Relaxed structures from a DFT study of these cases:
- Ga in place of one Si atom in the top plane of the Si-terminated hexagonal MoSi2(10-11) surface
- Ga in place of one Si atom 0.6 Å below the Si-terminated hexagonal MoSi2(10-11) surface
- Ga in place of one Si atom 2.7 Å below the Si-terminated hexagonal MoSi2(10-11) surface
- Ga in place of one Si atom 4.5 Å below the Si-terminated hexagonal MoSi2(10-11) surface

They can include metastable forms, forms that only their symmetry keeps from distorting, and reference structures, such as a clean host or a free molecule. Many lattices were held, and may come from another functional. Learned potentials proposed many of the starting structures, and made any amorphous part.

A slab (1 Ga, 18 Mo and 39 Si atoms), relaxed in rev-vdW-DF2 with the first 18 atoms held:
58
Lattice="8.0505 0 0 -2.6412 8.8361 0 0 0 23.8" pbc="T T F"
Si 4.406 2.539 5.5
Si 6.859 3.272 5.518
Si 3.085 6.957 5.5
Si 5.538 7.69 5.518
Si 1.932 0.578 6.096
Si 0.611 4.996 6.096
Mo 4.406 0.114 6.648
Si 6.879 0.835 6.639
Mo 3.085 4.532 6.648
Si 5.559 5.253 6.639
Mo 0.622 2.592 7.217
Mo -0.699 7.01 7.217
Si 3.085 2.107 7.795
Mo 5.548 2.862 7.786
Si 1.764 6.525 7.795
Mo 4.228 7.28 7.786
Si 0.632 0.189 8.338
Si -0.689 4.607 8.338
Si 5.498 0.48 8.894
Si 1.747 4.174 8.875
Si 4.176 4.896 8.897
Si 0.428 8.592 8.872
Si 7.312 2.184 9.501
Si 5.988 6.6 9.498
Si 4.204 2.442 10.049
Mo 1.733 1.719 10.072
Mo 0.409 6.137 10.071
Si 2.883 6.86 10.051
Mo 5.981 4.207 10.601
Mo 4.657 8.628 10.605
Mo 4.183 0.042 11.186
Si 0.398 3.704 11.233
Mo 2.855 4.465 11.195
Si -0.919 8.125 11.213
Si 5.962 1.782 11.736
Si 4.643 6.186 11.74
Si 0.341 1.346 12.334
Si -0.971 5.766 12.318
Si 2.795 2.102 12.389
Si 1.498 6.503 12.391
Si 4.592 3.812 13.023
Si 3.281 8.235 13.02
Mo 7.033 3.312 13.378
Mo 5.73 7.728 13.365
Si 0.143 8.481 13.528
Si 1.457 4.052 13.584
Mo 4.602 1.356 14.05
Mo 3.323 5.78 14.092
Mo 1.438 1.618 14.54
Mo 0.113 6.103 14.537
Si 5.804 5.322 14.724
Si 7.077 0.953 14.776
Si 3.247 3.309 15.185
Si 1.92 7.787 15.17
Si 4.528 7.496 15.725
Si -1.177 8.034 15.745
Si 5.798 2.95 15.759
Ga 0.227 3.785 16.026

A slab (1 Ga, 18 Mo and 39 Si atoms), relaxed in rev-vdW-DF2 with the first 18 atoms held:
58
Lattice="8.0505 0 0 -2.6412 8.8361 0 0 0 23.8" pbc="T T F"
Si 4.406 2.539 5.5
Si 6.859 3.272 5.518
Si 3.085 6.957 5.5
Si 5.538 7.69 5.518
Si 1.932 0.578 6.096
Si 0.611 4.996 6.096
Mo 4.406 0.114 6.648
Si 6.879 0.835 6.639
Mo 3.085 4.532 6.648
Si 5.559 5.253 6.639
Mo 0.622 2.592 7.217
Mo -0.699 7.01 7.217
Si 3.085 2.107 7.795
Mo 5.548 2.862 7.786
Si 1.764 6.525 7.795
Mo 4.228 7.28 7.786
Si 0.632 0.189 8.338
Si -0.689 4.607 8.338
Si 5.498 0.481 8.894
Si 1.748 4.173 8.873
Si 4.176 4.894 8.895
Si 0.427 8.593 8.871
Si 7.31 2.184 9.502
Si 5.987 6.599 9.499
Si 2.879 6.858 10.049
Mo 1.731 1.719 10.076
Si 4.201 2.44 10.055
Mo 0.407 6.136 10.071
Mo 5.978 4.206 10.61
Mo 4.654 8.625 10.604
Mo 4.179 0.044 11.187
Si 0.403 3.708 11.225
Mo 2.859 4.458 11.187
Si -0.923 8.124 11.211
Si 5.959 1.772 11.742
Si 4.633 6.191 11.739
Si 0.344 1.347 12.317
Si -0.979 5.765 12.321
Si 2.806 2.095 12.421
Si 1.474 6.51 12.387
Si 4.591 3.816 13.029
Si 3.275 8.23 13.012
Mo 7.051 3.312 13.374
Mo 5.733 7.729 13.366
Si 0.144 8.475 13.528
Si 1.491 4.048 13.564
Mo 3.289 5.826 14.046
Mo 4.64 1.337 14.076
Mo 1.384 1.611 14.536
Mo 0.088 6.057 14.543
Si 7.081 0.901 14.76
Si 5.736 5.329 14.758
Si 1.899 7.769 15.164
Ga 3.235 3.34 15.359
Si 5.86 3.032 15.73
Si 4.512 7.449 15.728
Si -1.187 8.029 15.746
Si 0.147 3.606 15.751

A slab (1 Ga, 18 Mo and 39 Si atoms), relaxed in rev-vdW-DF2 with the first 18 atoms held:
58
Lattice="8.0505 0 0 -2.6412 8.8361 0 0 0 23.8" pbc="T T F"
Si 4.406 2.539 5.5
Si 6.859 3.272 5.518
Si 3.085 6.957 5.5
Si 5.538 7.69 5.518
Si 1.932 0.578 6.096
Si 0.611 4.996 6.096
Mo 4.406 0.114 6.648
Si 6.879 0.835 6.639
Mo 3.085 4.532 6.648
Si 5.559 5.253 6.639
Mo 0.622 2.592 7.217
Mo -0.699 7.01 7.217
Si 3.085 2.107 7.795
Mo 5.548 2.862 7.786
Si 1.764 6.525 7.795
Mo 4.228 7.28 7.786
Si 0.632 0.189 8.338
Si -0.689 4.607 8.338
Si 5.495 0.477 8.892
Si 1.747 4.173 8.875
Si 4.174 4.899 8.897
Si 0.423 8.593 8.866
Si 7.303 2.182 9.504
Si 5.987 6.596 9.504
Mo 1.726 1.724 10.069
Si 4.201 2.44 10.051
Mo 0.408 6.128 10.072
Si 2.881 6.863 10.062
Mo 5.971 4.204 10.612
Mo 4.669 8.627 10.591
Mo 4.146 0.048 11.165
Si 0.395 3.698 11.217
Mo 2.859 4.461 11.197
Si -0.922 8.114 11.22
Si 5.946 1.76 11.746
Si 4.639 6.2 11.76
Si 0.334 1.331 12.332
Si -0.97 5.758 12.325
Si 2.799 2.089 12.392
Si 1.484 6.502 12.402
Si 4.593 3.816 13.027
Ga 3.294 8.239 13.006
Mo 7.047 3.304 13.377
Mo -2.262 7.712 13.391
Si 1.467 4.048 13.533
Si 0.17 8.48 13.538
Mo 4.591 1.405 14.116
Mo 3.297 5.747 14.111
Mo 1.416 1.638 14.551
Mo 0.103 6.048 14.555
Si 7.073 0.939 14.805
Si 5.766 5.344 14.782
Si 3.216 3.352 15.175
Si 1.896 7.759 15.186
Si 5.836 3.05 15.749
Si 4.511 7.476 15.726
Si 0.139 3.611 15.751
Si -1.178 8.024 15.766

A slab (1 Ga, 18 Mo and 39 Si atoms), relaxed in rev-vdW-DF2 with the first 18 atoms held:
58
Lattice="8.0505 0 0 -2.6412 8.8361 0 0 0 23.8" pbc="T T F"
Si 4.406 2.539 5.5
Si 6.859 3.272 5.518
Si 3.085 6.957 5.5
Si 5.538 7.69 5.518
Si 1.932 0.578 6.096
Si 0.611 4.996 6.096
Mo 4.406 0.114 6.648
Si 6.879 0.835 6.639
Mo 3.085 4.532 6.648
Si 5.559 5.253 6.639
Mo 0.622 2.592 7.217
Mo -0.699 7.01 7.217
Si 3.085 2.107 7.795
Mo 5.548 2.862 7.786
Si 1.764 6.525 7.795
Mo 4.228 7.28 7.786
Si 0.632 0.189 8.338
Si -0.689 4.607 8.338
Si 5.495 0.479 8.897
Si 1.743 4.172 8.89
Si 4.166 4.902 8.894
Si 0.426 8.589 8.877
Si 7.304 2.175 9.504
Si 5.98 6.602 9.503
Mo 1.743 1.686 10.062
Si 4.201 2.434 10.055
Mo 0.404 6.171 10.057
Si 2.881 6.862 10.052
Mo 5.934 4.212 10.597
Mo 4.647 8.624 10.613
Mo 4.18 0.043 11.201
Ga 0.392 3.716 11.215
Mo 2.889 4.475 11.2
Si -0.928 8.123 11.219
Si 5.962 1.784 11.744
Si 4.638 6.199 11.74
Si 0.331 1.342 12.34
Si -0.988 5.751 12.324
Si 2.783 2.094 12.392
Si 1.476 6.494 12.389
Si 4.575 3.813 13.034
Si 3.263 8.233 13.03
Mo 7.012 3.303 13.425
Mo 5.719 7.728 13.381
Si 0.142 8.466 13.537
Si 1.456 4.048 13.555
Mo 4.597 1.36 14.086
Mo 3.281 5.783 14.091
Mo 1.411 1.631 14.561
Mo 0.087 6.054 14.55
Si 7.064 0.926 14.793
Si 5.746 5.332 14.781
Si 3.222 3.343 15.186
Si 1.896 7.766 15.178
Si 4.5 7.472 15.745
Si 5.807 3.047 15.772
Si 0.122 3.606 15.772
Si -1.194 8.023 15.754
